Relaxed surfaces of CaGe (Pnma)

Miller indices refer to the conventional cell with roughly a = 16.9 Å, b = 4.0 Å, c = 5.8 Å. A slab's termination, or an adsorbate's site, needn't be the most stable one. Unless it was free, the lattice is the bulk crystal's, which may come from another functional.

A (101) slab (16 Ca and 16 Ge atoms), relaxed in r2SCAN:
32
Lattice="3.9942 0 0 0 17.8326 0 0 0 24.771" pbc="T T F"
Ge 0.999 12.18 7.574
Ca 0.999 15.229 7.998
Ca 0.999 6.362 8.245
Ca 0.999 1.919 8.257
Ca 2.996 9.975 8.371
Ge 2.996 17.488 8.715
Ge 2.996 4.179 8.915
Ge 2.996 13.085 8.861
Ge 0.999 8.621 10.34
Ge 0.999 17.36 10.349
Ge 0.999 4.08 10.55
Ca 0.999 11.814 10.787
Ca 2.996 1.749 11.137
Ca 2.996 15.142 11.135
Ca 2.996 6.403 11.238
Ge 2.996 9.65 11.625
Ge 0.999 13.91 13.146
Ca 0.999 17.156 13.533
Ca 0.999 3.978 13.634
Ca 0.999 8.418 13.636
Ca 2.996 11.745 13.984
Ge 2.996 1.647 14.221
Ge 2.996 6.2 14.422
Ge 2.996 14.938 14.432
Ge 0.999 1.548 15.856
Ge 0.999 10.474 15.91
Ge 0.999 6.072 16.056
Ca 0.999 13.584 16.4
Ca 2.996 3.808 16.514
Ca 2.996 17.198 16.526
Ca 2.996 8.33 16.773
Ge 2.996 11.379 17.197

A (101) slab with Ca2 beyond the crystal's formula (34 Ca and 32 Ge atoms), relaxed in r2SCAN:
66
Lattice="3.9942 0 0 0 35.6652 0 0 0 28.8386" pbc="T T F"
Ca 2.996 32.826 7.614
Ge 0.999 14.102 9.606
Ge 0.999 31.72 9.577
Ca 0.999 35.074 9.868
Ca 0.999 17.144 10.043
Ca 0.999 3.864 10.252
Ca 0.999 8.302 10.252
Ca 0.999 21.658 10.323
Ca 0.999 26.101 10.348
Ca 2.996 11.898 10.395
Ca 2.996 29.581 10.54
Ge 2.996 1.618 10.734
Ge 2.996 19.394 10.771
Ge 2.996 32.849 10.75
Ge 2.996 6.112 10.919
Ge 2.996 15.001 10.895
Ge 2.996 23.903 11.002
Ge 0.999 1.47 12.35
Ge 0.999 10.547 12.363
Ge 0.999 19.262 12.402
Ge 0.999 28.33 12.515
Ge 0.999 6.021 12.554
Ge 0.999 23.803 12.629
Ca 0.999 13.73 12.819
Ca 0.999 31.551 12.774
Ca 2.996 3.695 13.141
Ca 2.996 34.895 13.069
Ca 2.996 17.044 13.181
Ca 2.996 21.477 13.2
Ca 2.996 8.333 13.251
Ca 2.996 26.131 13.349
Ge 2.996 11.568 13.653
Ge 2.996 29.409 13.772
Ge 0.999 33.633 15.066
Ge 0.999 15.809 15.186
Ca 0.999 1.246 15.49
Ca 0.999 5.9 15.638
Ca 0.999 19.044 15.587
Ca 0.999 10.333 15.658
Ca 0.999 23.682 15.697
Ca 0.999 28.148 15.77
Ca 2.996 13.647 16.019
Ca 2.996 31.491 16.064
Ge 2.996 3.574 16.21
Ge 2.996 21.356 16.285
Ge 2.996 34.712 16.324
Ge 2.996 8.115 16.437
Ge 2.996 16.83 16.475
Ge 2.996 25.907 16.489
Ge 0.999 3.474 17.836
Ge 0.999 12.376 17.943
Ge 0.999 21.265 17.919
Ge 0.999 7.984 18.068
Ge 0.999 25.759 18.104
Ge 0.999 30.193 18.088
Ca 0.999 33.461 18.299
Ca 0.999 15.479 18.444
Ca 2.996 1.276 18.49
Ca 2.996 5.719 18.515
Ca 2.996 19.075 18.586
Ca 2.996 23.513 18.587
Ca 2.996 10.233 18.796
Ca 2.996 27.968 18.97
Ge 2.996 13.276 19.233
Ge 2.996 31.323 19.262
Ca 0.999 30.216 21.225

A (101) slab with Ca2 beyond the crystal's formula (32 Ca and 30 Ge atoms), relaxed in r2SCAN:
62
Lattice="3.9942 0 0 0 35.6652 0 0 0 24.771" pbc="T T F"
Ge 0.999 30.048 7.587
Ca 0.999 15.044 7.999
Ca 0.999 33.104 8.03
Ca 0.999 19.721 8.196
Ca 0.999 24.204 8.214
Ca 0.999 1.985 8.319
Ca 0.999 6.425 8.261
Ca 2.996 10.019 8.408
Ca 2.996 27.835 8.363
Ge 2.996 17.449 8.651
Ge 2.996 12.99 8.815
Ge 2.996 35.368 8.756
Ge 2.996 21.997 8.868
Ge 2.996 30.948 8.874
Ge 2.996 4.262 8.977
Ge 0.999 8.664 10.317
Ge 0.999 17.357 10.277
Ge 0.999 26.458 10.322
Ge 0.999 35.218 10.391
Ge 0.999 21.905 10.498
Ge 0.999 4.12 10.616
Ca 0.999 11.857 10.756
Ca 0.999 29.656 10.79
Ca 2.996 15.085 11.042
Ca 2.996 19.558 11.074
Ca 2.996 1.793 11.184
Ca 2.996 24.231 11.204
Ca 2.996 32.994 11.157
Ca 2.996 6.45 11.32
Ge 2.996 27.481 11.61
Ge 2.996 9.596 11.655
Ge 0.999 13.964 13.116
Ge 0.999 31.744 13.161
Ca 0.999 17.109 13.451
Ca 0.999 21.766 13.587
Ca 0.999 26.231 13.614
Ca 0.999 34.994 13.567
Ca 0.999 4.001 13.697
Ca 0.999 8.474 13.729
Ca 2.996 11.702 14.015
Ca 2.996 29.569 13.981
Ge 2.996 19.439 14.155
Ge 2.996 1.655 14.273
Ge 2.996 24.006 14.38
Ge 2.996 32.767 14.449
Ge 2.996 6.202 14.494
Ge 2.996 14.895 14.454
Ge 0.999 19.298 15.794
Ge 0.999 1.563 15.903
Ge 0.999 28.276 15.897
Ge 0.999 10.569 15.956
Ge 0.999 23.856 16.015
Ge 0.999 6.11 16.12
Ca 0.999 13.54 16.363
Ca 0.999 31.389 16.408
Ca 2.996 17.135 16.51
Ca 2.996 21.575 16.452
Ca 2.996 3.838 16.575
Ca 2.996 35.021 16.557
Ca 2.996 26.12 16.741
Ca 2.996 8.516 16.772
Ge 2.996 29.177 17.184

A (101) slab with Ge2 beyond the crystal's formula (30 Ca and 32 Ge atoms), relaxed in r2SCAN:
62
Lattice="7.9884 0 0 0 17.8326 0 0 0 24.771" pbc="T T F"
Ge 1.002 12.221 7.584
Ge 4.99 12.225 7.591
Ca 0.998 15.249 7.996
Ca 4.993 15.251 8.002
Ca 0.999 1.952 8.295
Ca 4.992 1.96 8.28
Ca 0.995 6.217 8.301
Ca 3.006 10.075 8.445
Ca 6.979 10.075 8.444
Ge 2.996 17.494 8.717
Ge 6.989 17.491 8.725
Ge 2.994 13.129 8.899
Ge 6.991 13.124 8.891
Ge 2.996 4.192 8.97
Ge 6.989 4.189 8.975
Ge 1 8.604 10.322
Ge 4.991 8.643 10.397
Ge 1.004 17.374 10.351
Ge 4.987 17.364 10.35
Ge 1.002 4.06 10.618
Ge 4.989 4.055 10.562
Ca 0.993 11.847 10.787
Ca 4.999 11.849 10.79
Ca 6.981 1.758 11.136
Ca 2.995 15.181 11.148
Ca 6.99 15.183 11.145
Ca 3.004 1.761 11.151
Ca 3.06 6.386 11.177
Ca 6.924 6.384 11.179
Ge 2.98 9.66 11.605
Ge 7.005 9.653 11.6
Ge 0.984 13.906 13.171
Ge 5.008 13.9 13.166
Ca 1.007 3.969 13.635
Ca 4.984 3.966 13.62
Ca 0.999 8.377 13.627
Ca 4.993 8.378 13.623
Ca 1.064 17.175 13.592
Ca 4.928 17.174 13.594
Ca 2.99 11.71 13.981
Ca 6.995 11.712 13.984
Ge 2.999 1.672 14.209
Ge 6.986 1.667 14.153
Ge 3.002 6.196 14.421
Ge 6.984 6.185 14.42
Ge 2.998 14.916 14.374
Ge 6.989 14.955 14.449
Ge 1 1.537 15.796
Ge 4.992 1.534 15.801
Ge 0.998 10.435 15.88
Ge 4.994 10.431 15.872
Ge 0.999 6.068 16.046
Ge 4.992 6.065 16.054
Ca 1.01 13.485 16.327
Ca 4.982 13.485 16.326
Ca 2.997 3.767 16.491
Ca 6.989 3.775 16.476
Ca 6.993 17.342 16.47
Ca 2.995 8.309 16.769
Ca 6.99 8.31 16.775
Ge 2.999 11.334 17.18
Ge 6.987 11.338 17.187

A (101) slab with Ca2 beyond the crystal's formula (18 Ca and 16 Ge atoms), relaxed in r2SCAN:
34
Lattice="3.9942 0 0 0 17.8326 0 0 0 28.8386" pbc="T T F"
Ca 2.996 15.005 7.613
Ge 0.999 13.896 9.574
Ca 0.999 17.245 9.871
Ca 0.999 3.859 10.281
Ca 0.999 8.299 10.323
Ca 2.996 11.76 10.531
Ge 2.996 15.022 10.749
Ge 2.996 1.613 10.754
Ge 2.996 6.095 10.972
Ge 0.999 1.46 12.367
Ge 0.999 10.512 12.507
Ge 0.999 5.999 12.597
Ca 0.999 13.723 12.772
Ca 2.996 17.056 13.078
Ca 2.996 3.678 13.17
Ca 2.996 8.316 13.329
Ge 2.996 11.584 13.768
Ge 0.999 15.793 15.071
Ca 0.999 1.229 15.509
Ca 0.999 5.866 15.668
Ca 0.999 10.322 15.76
Ca 2.996 13.654 16.067
Ge 2.996 3.546 16.241
Ge 2.996 16.865 16.332
Ge 2.996 8.084 16.471
Ge 0.999 3.45 17.866
Ge 0.999 7.932 18.084
Ge 0.999 12.356 18.089
Ca 0.999 15.617 18.307
Ca 2.996 1.245 18.515
Ca 2.996 5.685 18.558
Ca 2.996 10.132 18.967
Ge 2.996 13.482 19.264
Ca 0.999 12.372 21.225

A (101) slab with Ca2 beyond the crystal's formula (16 Ca and 14 Ge atoms), relaxed in r2SCAN:
30
Lattice="3.9942 0 0 0 17.8326 0 0 0 24.0782" pbc="T T F"
Ca 0.999 15.081 7.687
Ca 0.999 1.946 7.91
Ca 0.999 6.424 7.871
Ca 2.996 10.031 8.054
Ge 2.996 17.49 8.353
Ge 2.996 13.013 8.481
Ge 2.996 4.231 8.578
Ge 0.999 8.662 9.948
Ge 0.999 17.386 9.978
Ge 0.999 4.109 10.212
Ca 0.999 11.865 10.413
Ca 2.996 15.1 10.724
Ca 2.996 1.768 10.78
Ca 2.996 6.44 10.93
Ge 2.996 9.591 11.294
Ge 0.999 13.969 12.784
Ca 0.999 17.12 13.148
Ca 0.999 3.959 13.298
Ca 0.999 8.459 13.354
Ca 2.996 11.695 13.665
Ge 2.996 1.618 13.866
Ge 2.996 6.173 14.1
Ge 2.996 14.897 14.13
Ge 0.999 1.496 15.5
Ge 0.999 10.547 15.597
Ge 0.999 6.07 15.726
Ca 0.999 13.528 16.024
Ca 2.996 3.78 16.168
Ca 2.996 17.135 16.208
Ca 2.996 8.479 16.391

A (101) slab with Ge6 beyond the crystal's formula (42 Ca and 48 Ge atoms), relaxed in r2SCAN:
90
Lattice="3.9942 0 0 0 35.6652 0 0 0 30.2844" pbc="T T F"
Ge 0.999 29.991 7.557
Ge 0.999 11.741 7.673
Ca 0.999 33.05 7.922
Ca 0.999 2.008 8.248
Ca 0.999 19.83 8.195
Ca 2.996 9.675 8.537
Ca 2.996 27.855 8.509
Ge 2.996 35.329 8.645
Ge 2.996 12.781 8.739
Ge 2.996 17.593 8.746
Ge 2.996 30.929 8.835
Ge 2.996 21.988 9
Ge 2.996 4.134 9.08
Ge 0.999 17.511 10.318
Ge 0.999 35.192 10.262
Ge 0.999 26.537 10.506
Ge 0.999 21.881 10.599
Ge 0.999 3.957 10.657
Ge 0.999 8.577 10.657
Ca 2.996 15.178 10.723
Ca 0.999 11.789 10.793
Ca 0.999 29.72 10.776
Ca 2.996 24.233 11.013
Ca 2.996 33.01 11.059
Ca 2.996 1.703 11.162
Ca 2.996 6.328 11.179
Ca 2.996 19.655 11.19
Ge 2.996 27.6 11.709
Ge 2.996 9.698 11.805
Ge 0.999 13.924 12.972
Ge 0.999 31.741 13.084
Ca 0.999 17.191 13.361
Ca 0.999 35.017 13.451
Ca 0.999 21.791 13.644
Ca 0.999 3.911 13.701
Ca 0.999 26.22 13.655
Ca 0.999 8.354 13.766
Ca 2.996 11.749 14.086
Ca 2.996 29.588 14.053
Ge 2.996 14.974 14.168
Ge 2.996 19.458 14.232
Ge 2.996 1.6 14.257
Ge 2.996 32.837 14.251
Ge 2.996 24.042 14.428
Ge 2.996 6.137 14.461
Ge 0.999 19.331 15.823
Ge 0.999 1.426 15.856
Ge 0.999 23.868 16.027
Ge 0.999 28.297 16.033
Ge 0.999 6.01 16.053
Ge 0.999 10.494 16.116
Ca 0.999 13.719 16.198
Ca 0.999 31.546 16.232
Ca 2.996 17.114 16.519
Ca 2.996 3.677 16.641
Ca 2.996 21.558 16.583
Ca 2.996 34.913 16.629
Ca 2.996 26.116 16.833
Ca 2.996 8.277 16.924
Ge 2.996 29.393 17.2
Ge 2.996 11.544 17.313
Ge 0.999 15.77 18.48
Ge 0.999 33.533 18.576
Ca 0.999 5.813 19.094
Ca 0.999 19.14 19.105
Ca 0.999 23.765 19.122
Ca 0.999 28.123 19.226
Ca 0.999 1.235 19.271
Ca 2.996 13.679 19.491
Ca 2.996 31.414 19.508
Ca 0.999 10.29 19.562
Ge 2.996 16.891 19.627
Ge 2.996 21.511 19.627
Ge 2.996 3.587 19.685
Ge 2.996 34.597 19.778
Ge 2.996 7.957 19.967
Ge 2.996 25.941 20.022
Ge 0.999 21.335 21.204
Ge 0.999 3.481 21.284
Ge 0.999 30.205 21.449
Ge 0.999 7.875 21.538
Ge 0.999 12.687 21.545
Ge 0.999 25.804 21.64
Ca 0.999 15.793 21.747
Ca 0.999 33.279 21.776
Ca 2.996 23.461 22.036
Ca 2.996 5.639 22.089
Ca 2.996 28.084 22.362
Ge 2.996 13.727 22.612
Ge 2.996 31.143 22.727
